Relaxed point defects in BeAl2O4 (Fd-3m)

Each is one defect in a periodic cell, named by the atoms that it adds and removes. Nearby atoms may have rearranged, and its site needn't be the most stable one. Unless it was free, the lattice is the bulk crystal's, which may come from another functional.

N in place of one O atom (Al32Be16NO63, charge +1, atomic moments summing to 1.5 μB), loosely relaxed in r2SCAN:
112
Lattice="7.6919 -7.6919 0 7.6919 0 7.6919 0 -7.6919 7.6919" pbc="T T T"
O 7.628 -7.759 1.939
Al 3.847 -5.765 1.927
O 5.738 -5.807 1.885
Al 1.929 -3.847 1.927
O 1.888 -1.957 1.886
O 3.814 -3.88 1.957
Be 6.726 -4.814 2.88
Be 2.88 -0.97 2.881
Al 5.778 -9.608 3.849
O 7.664 -9.574 3.808
O 5.812 -7.723 3.809
Al 7.698 -7.688 3.828
Al 1.928 -5.766 3.846
O 3.814 -5.736 3.812
O 1.959 -3.881 3.811
Al 3.846 -3.849 3.843
Al 5.766 -1.929 3.845
O 9.59 -7.616 3.861
O 7.771 -5.796 3.86
O 5.736 -3.817 3.876
O 3.878 -1.959 3.876
Al 9.656 -5.732 3.962
Be 8.654 -10.581 4.802
Be 4.805 -6.733 4.803
O 5.74 -9.648 5.737
O 7.735 -7.652 5.721
O 1.888 -5.806 5.736
O 3.879 -3.816 5.734
O 5.731 -1.964 5.729
O 7.663 -11.576 5.81
Al 5.778 -11.535 5.776
Al 3.852 -9.609 5.775
O 9.65 -9.581 5.803
O 3.81 -7.724 5.811
Al 9.612 -7.699 5.78
O 11.497 -7.729 5.8
Al 7.687 -5.775 5.779
O 9.585 -5.802 5.77
O 5.806 -5.736 5.804
O 7.657 -3.889 5.8
Al 5.767 -3.848 5.764
Al 3.846 -1.927 5.765
Be 6.727 -8.661 6.724
Be 2.882 -4.812 6.724
Be 6.722 -0.971 6.723
Be 10.589 -4.798 6.764
O 7.628 -13.447 7.626
O 1.941 -7.759 7.625
O 5.812 -11.576 7.661
Al 7.698 -11.557 7.695
O 7.735 -9.664 7.732
O 3.81 -9.574 7.661
Al 9.613 -9.604 7.685
O 11.498 -9.584 7.655
Al 3.831 -7.687 7.696
O 5.724 -7.653 7.731
O 9.649 -7.729 7.656
Al 11.534 -7.693 7.691
O 13.416 -7.662 7.723
Al 5.781 -5.775 7.686
O 11.574 -5.805 7.732
Al 13.449 -5.771 7.684
O 7.657 -5.736 7.655
O 5.804 -3.89 7.654
Al 7.695 -3.851 7.692
O 9.583 -3.813 7.731
O 7.724 -1.969 7.722
Al 9.614 -1.939 7.685
O 9.59 -11.523 7.767
O 3.862 -5.796 7.766
Be 8.527 -14.552 8.526
Be 12.519 -10.561 8.637
Be 4.805 -10.581 8.651
Be 8.659 -6.727 8.657
N 9.526 -13.555 9.515
O 7.771 -11.526 9.587
O 5.806 -9.58 9.648
Al 7.689 -9.605 9.61
O 9.586 -9.617 9.582
Al 5.781 -7.696 9.609
O 7.656 -7.73 9.649
O 11.574 -7.653 9.579
Al 13.449 -7.701 9.613
O 3.861 -7.617 9.588
O 5.771 -5.8 9.583
O 7.734 -3.813 9.58
Al 7.686 -1.938 9.613
O 11.505 -11.574 9.665
Al 9.657 -11.426 9.651
O 13.489 -9.59 9.65
Al 3.962 -5.731 9.651
O 9.651 -5.735 9.65
Be 10.59 -8.622 10.586
Be 6.765 -4.797 10.587
O 11.503 -13.411 11.499
O 9.668 -11.576 11.5
O 7.657 -9.583 11.495
O 5.804 -7.73 11.494
Al 7.695 -7.691 11.535
Al 11.561 -11.518 11.557
O 13.434 -11.499 11.577
O 11.58 -9.644 11.577
O 9.583 -7.654 11.57
O 7.733 -5.803 11.571
Be 12.518 -14.441 12.514
Be 8.638 -10.56 12.515
O 11.579 -11.5 13.431
O 7.723 -7.663 13.416
Al 9.614 -7.699 13.445
Al 7.686 -5.772 13.446
O 13.488 -13.426 13.485
O 9.653 -9.59 13.486

N in place of one O atom (Al32Be16NO63, atomic moments summing to 0.7 μB), loosely relaxed in r2SCAN:
112
Lattice="7.6919 -7.6919 0 7.6919 0 7.6919 0 -7.6919 7.6919" pbc="T T T"
Al 3.845 -5.765 1.926
O 5.734 -5.807 1.888
Al 1.929 -3.85 1.926
O 1.887 -1.961 1.888
O 7.629 -7.758 1.961
O 3.815 -3.879 1.957
Be 6.739 -4.824 2.892
Be 2.871 -0.955 2.89
Al 5.769 -9.618 3.85
O 7.654 -9.587 3.81
O 5.8 -7.734 3.809
Al 7.689 -7.698 3.846
Al 1.93 -5.764 3.842
O 3.816 -5.735 3.813
O 1.96 -3.878 3.813
Al 3.848 -3.847 3.843
O 9.574 -7.669 3.894
O 7.714 -5.812 3.897
Al 9.614 -5.766 3.852
O 5.737 -3.813 3.878
O 3.881 -1.958 3.877
Be 8.652 -10.574 4.808
Be 4.813 -6.735 4.808
O 5.736 -9.651 5.738
O 7.726 -7.661 5.739
O 1.887 -5.809 5.729
O 9.58 -5.806 5.733
O 3.883 -3.812 5.729
O 5.735 -1.96 5.727
O 7.66 -11.576 5.805
Al 5.774 -11.535 5.774
Al 3.851 -9.614 5.773
O 9.654 -9.581 5.807
O 3.812 -7.728 5.803
Al 9.612 -7.694 5.77
O 11.501 -7.73 5.803
Al 7.691 -5.774 5.771
O 5.806 -5.733 5.806
O 7.657 -3.884 5.803
Al 5.77 -3.847 5.766
Al 3.848 -1.925 5.766
Be 6.729 -8.657 6.731
Be 2.887 -4.812 6.731
Be 10.577 -4.809 6.734
Be 6.73 -0.964 6.725
O 7.641 -13.432 7.639
O 1.955 -7.748 7.637
O 5.808 -11.577 7.66
Al 7.701 -11.551 7.692
O 9.59 -11.499 7.728
O 7.731 -9.659 7.734
O 3.81 -9.581 7.659
Al 9.615 -9.613 7.687
O 11.504 -9.576 7.652
Al 3.837 -7.688 7.689
O 5.729 -7.655 7.733
O 9.653 -7.729 7.655
Al 11.54 -7.692 7.689
O 13.423 -7.66 7.723
O 3.893 -5.799 7.722
Al 5.775 -5.77 7.686
O 11.574 -5.805 7.73
Al 13.459 -5.772 7.689
O 7.659 -5.734 7.655
O 5.809 -3.881 7.652
Al 7.693 -3.848 7.689
O 9.58 -3.814 7.73
O 7.727 -1.964 7.722
Al 9.615 -1.929 7.689
Be 8.619 -14.463 8.627
Be 4.81 -10.577 8.649
Be 12.517 -10.561 8.648
Be 8.655 -6.733 8.65
N 9.584 -13.502 9.631
Al 11.573 -13.406 9.61
O 7.766 -11.53 9.581
Al 9.672 -11.498 9.616
O 5.806 -9.58 9.649
Al 7.697 -9.617 9.614
O 9.586 -9.638 9.578
Al 5.768 -7.689 9.613
O 7.656 -7.73 9.648
O 11.572 -7.653 9.579
Al 13.455 -7.697 9.612
O 3.857 -7.623 9.578
O 5.745 -5.801 9.576
O 9.65 -5.737 9.646
O 7.733 -3.815 9.578
Al 7.689 -1.932 9.612
O 11.535 -11.541 9.652
O 13.495 -9.584 9.652
Be 10.583 -8.644 10.582
Be 6.741 -4.805 10.58
O 11.514 -13.419 11.502
O 9.66 -11.562 11.503
Al 11.542 -11.538 11.549
Al 5.769 -9.617 11.534
O 7.657 -9.583 11.496
O 5.803 -7.729 11.495
Al 7.691 -7.695 11.532
O 13.43 -11.504 11.579
O 11.575 -9.649 11.579
O 9.58 -7.653 11.573
O 7.733 -5.807 11.572
Be 12.5 -14.423 12.499
Be 8.656 -10.577 12.5
O 11.577 -11.503 13.431
O 7.728 -7.659 13.415
O 13.492 -13.424 13.492
O 9.654 -9.587 13.492
Al 9.617 -7.7 13.457
Al 7.687 -5.771 13.457

N in place of one O atom (Al80Be40NO159, charge -1), relaxed in r2SCAN:
280
Lattice="-11.5379 -3.846 -7.6919 -11.5379 -3.846 7.6919 -3.846 11.5379 -7.6919" pbc="T T T"
Al -15.385 5.773 -13.46
O -15.444 7.632 -13.413
Be -12.504 6.75 -12.502
O -13.425 3.812 -11.574
O -15.426 5.795 -11.568
Al -13.46 1.927 -11.538
O -17.344 3.879 -11.501
O -19.195 5.73 -11.502
Al -17.307 5.768 -11.537
O -13.501 7.698 -11.478
Be -14.424 4.813 -10.575
Be -10.583 8.671 -10.583
O -13.498 1.891 -9.653
O -19.193 3.88 -9.651
O -11.501 3.884 -9.651
Al -13.461 0.002 -9.616
Al -15.383 1.925 -9.615
O -17.27 1.96 -9.578
Al -17.308 3.847 -9.614
O -15.422 3.81 -9.577
O -17.345 5.731 -9.648
O -9.648 5.733 -9.649
Al -19.23 5.769 -9.614
O -13.425 5.8 -9.571
Al -11.539 5.772 -9.615
Al -13.46 7.696 -9.618
O -11.572 7.653 -9.572
Al -7.692 9.616 -9.614
Be -12.496 2.884 -8.65
Be -16.344 6.734 -8.655
Be -8.654 6.73 -8.654
Be -20.193 2.887 -8.65
O -11.598 -1.875 -7.753
O -24.952 3.786 -7.753
O -15.348 -1.958 -7.656
Al -13.457 -1.922 -7.694
Al -19.228 0.001 -7.691
O -17.341 0.037 -7.654
O -13.434 -0.029 -7.734
Al -11.536 -0.003 -7.691
O -9.655 0.06 -7.687
O -19.19 1.887 -7.655
Al -17.306 1.924 -7.691
O -11.506 1.895 -7.661
Al -9.613 1.919 -7.689
O -15.421 1.962 -7.728
Al -23.079 3.848 -7.691
O -17.271 3.81 -7.727
Al -15.384 3.848 -7.691
O -9.579 3.812 -7.728
Al -7.692 3.844 -7.692
O -21.181 3.877 -7.661
O -13.498 3.883 -7.654
O -15.349 5.733 -7.653
O -7.655 5.732 -7.656
O -19.265 5.805 -7.727
Al -13.46 5.77 -7.692
O -11.572 5.804 -7.725
O -13.425 7.656 -7.724
Al -11.538 7.692 -7.693
O -9.649 7.727 -7.654
O -7.727 9.65 -7.725
Be -10.525 -2.835 -6.682
Be -22.112 0.967 -6.732
Be -14.417 0.963 -6.732
Be -18.272 4.808 -6.73
Be -10.577 4.804 -6.731
Be -6.73 8.654 -6.727
O -15.348 -3.811 -5.804
Al -13.457 -3.847 -5.768
O -13.499 -1.961 -5.808
Al -15.378 -1.922 -5.768
Al -9.62 -0.056 -5.775
O -19.19 0.036 -5.803
Al -17.304 0 -5.768
O -11.532 0.06 -5.81
O -25.037 1.884 -5.808
Al -19.23 1.924 -5.768
O -17.341 1.887 -5.803
Al -11.534 1.919 -5.768
O -9.652 1.88 -5.807
Al -13.461 3.845 -5.769
Al -5.769 3.846 -5.768
O -23.016 3.852 -5.81
Al -21.156 3.851 -5.768
O -15.35 3.884 -5.803
O -7.655 3.882 -5.806
O -21.195 5.732 -5.806
O -13.498 5.733 -5.804
O -5.805 5.734 -5.805
Al -15.385 5.77 -5.768
Al -7.692 5.766 -5.769
O -11.501 7.728 -5.804
Al -9.615 7.691 -5.768
O -3.811 7.727 -5.805
O -9.65 9.579 -5.804
O -17.267 -1.886 -5.732
N -9.59 -1.898 -5.744
O -23.11 -0.035 -5.733
O -15.419 -0.034 -5.733
O -7.693 -0.002 -5.73
O -21.109 1.954 -5.733
O -13.431 1.966 -5.733
O -19.263 3.81 -5.733
O -11.574 3.811 -5.733
O -17.272 5.805 -5.733
O -9.578 5.804 -5.733
O -15.421 7.656 -5.733
O -7.729 7.653 -5.732
O -5.742 9.641 -5.732
Be -16.343 -4.807 -4.807
Be -20.19 -0.959 -4.806
Be -12.479 -0.965 -4.812
Be -16.345 2.885 -4.806
Be -8.656 2.867 -4.811
Be -12.5 6.73 -4.806
Be -4.807 6.733 -4.808
O -13.434 -3.888 -3.876
O -23.112 -1.883 -3.883
O -15.419 -1.886 -3.881
Al -9.621 -1.929 -3.901
O -17.269 -0.035 -3.881
Al -7.697 -0.005 -3.851
O -19.262 1.958 -3.88
O -11.576 1.965 -3.88
O -3.881 1.964 -3.882
O -21.11 3.807 -3.879
O -13.426 3.811 -3.882
O -5.731 3.814 -3.88
O -15.421 5.804 -3.883
O -7.727 5.804 -3.882
O -9.577 7.653 -3.883
Al -19.23 -3.846 -3.843
O -17.341 -3.809 -3.811
Al -11.536 -3.844 -3.849
O -19.191 -1.957 -3.811
O -11.532 -1.963 -3.786
Al -17.304 -1.923 -3.845
O -7.694 -1.883 -3.848
Al -23.076 0.005 -3.846
O -21.186 0.038 -3.811
Al -15.38 0 -3.846
O -13.499 0.039 -3.807
O -9.575 -0.002 -3.848
O -5.797 0.042 -3.804
O -23.037 1.886 -3.807
Al -21.154 1.926 -3.847
O -15.349 1.888 -3.809
Al -13.458 1.921 -3.847
O -7.649 1.895 -3.804
Al -5.77 1.923 -3.845
Al -19.232 3.847 -3.846
Al -11.535 3.843 -3.846
Al -3.845 3.849 -3.846
O -17.343 3.882 -3.809
O -9.649 3.88 -3.81
O -19.194 5.732 -3.809
O -11.501 5.731 -3.813
O -3.81 5.736 -3.811
Al -17.309 5.77 -3.846
Al -9.615 5.765 -3.846
O -13.497 7.727 -3.812
Al -7.692 7.691 -3.845
Be -22.115 -2.882 -2.881
Be -14.418 -2.886 -2.883
Be -18.268 0.962 -2.884
Be -10.559 0.955 -2.891
Be -14.419 4.807 -2.885
Be -6.73 4.807 -2.884
Be -10.575 8.651 -2.88
O -21.191 -5.807 -1.964
O -19.19 -3.807 -1.962
O -11.507 -3.814 -1.95
O -17.34 -1.956 -1.96
O -9.652 -1.96 -1.964
O -15.348 0.038 -1.957
O -7.649 0.042 -1.95
O -13.498 1.889 -1.957
O -5.8 1.891 -1.955
O -19.192 3.882 -1.957
O -11.501 3.881 -1.959
O -3.812 3.885 -1.96
O -17.344 5.733 -1.96
O -9.647 5.731 -1.961
O -17.264 -5.733 -1.892
O -23.117 -3.875 -1.898
O -15.419 -3.881 -1.887
Al -17.307 -3.847 -1.921
O -21.116 -1.879 -1.893
Al -19.23 -1.924 -1.921
O -13.43 -1.886 -1.878
Al -11.534 -1.922 -1.926
O -5.726 -1.885 -1.878
Al -21.152 0.001 -1.923
O -19.263 -0.033 -1.889
Al -13.458 0 -1.923
O -11.576 -0.033 -1.88
Al -5.769 0 -1.923
O -3.88 -0.034 -1.885
Al -15.383 1.923 -1.923
Al -7.69 1.922 -1.923
O -17.27 1.959 -1.887
O -9.574 1.967 -1.878
O -1.896 1.961 -1.897
Al -17.306 3.847 -1.922
O -15.42 3.809 -1.888
Al -9.613 3.846 -1.923
O -7.724 3.812 -1.884
O -13.425 5.796 -1.897
Al -11.536 5.767 -1.924
O -11.568 7.65 -1.898
Al -13.461 7.69 -1.921
Be -16.345 -0.961 -0.961
Be -8.656 -0.965 -0.977
Be -12.499 2.886 -0.962
Be -4.805 2.884 -0.961
Be -16.342 6.734 -0.958
Be -20.195 -4.811 -0.942
O -19.17 -5.809 0.005
Al -17.311 -5.768 0.004
O -17.265 -3.879 -0.039
Al -15.386 -3.845 0.001
O -13.498 -3.809 0.038
O -15.347 -1.956 0.038
O -7.655 -1.959 0.038
O -19.263 -1.881 -0.039
Al -13.461 -1.922 0
O -11.574 -1.886 -0.033
Al -5.768 -1.922 0
O -17.341 0.039 0.035
O -13.425 -0.033 -0.032
Al -11.536 0.001 -0.001
O -9.65 0.037 0.038
O -5.73 -0.034 -0.032
Al -3.844 0 0.001
O -1.963 0.033 0.033
Al -17.306 1.924 0
O -11.502 1.89 0.039
Al -9.613 1.924 0.001
O -15.42 1.96 -0.035
O -7.724 1.962 -0.032
O -17.272 3.809 -0.036
Al -15.384 3.848 -0.001
O -9.576 3.811 -0.034
O -13.497 3.881 0.034
O -15.351 5.728 0.033
Al -13.46 5.772 -0.003
O -11.568 5.796 -0.042
Be -18.275 -2.891 0.978
Be -10.576 -2.884 0.96
Be -14.421 0.963 0.962
Be -6.728 0.962 0.961
Al -19.285 -5.775 1.917
O -15.348 -3.809 1.887
Al -13.463 -3.846 1.924
O -13.497 -1.958 1.888
Al -15.384 -1.922 1.924
Al -7.692 -1.922 1.923
O -11.502 0.039 1.888
Al -9.614 0 1.923
Al -11.537 1.926 1.924
O -9.649 1.888 1.888
Al -13.46 3.852 1.923
O -17.263 -1.878 1.962
O -9.579 -1.887 1.961
O -15.418 -0.032 1.959
O -7.726 -0.035 1.96
O -13.425 1.962 1.959
Be -16.362 -4.81 2.882
Be -12.499 -0.96 2.886
O -13.426 -3.881 3.809
Al -11.539 -3.846 3.847
Al -9.614 -1.922 3.85
O -7.726 -1.887 3.809
O -9.579 -0.034 3.808
O -11.503 -1.958 3.879
O -13.498 0.04 3.879
Be -14.424 -2.881 4.808
O -11.505 -3.813 5.727
Al -11.54 -1.922 5.771
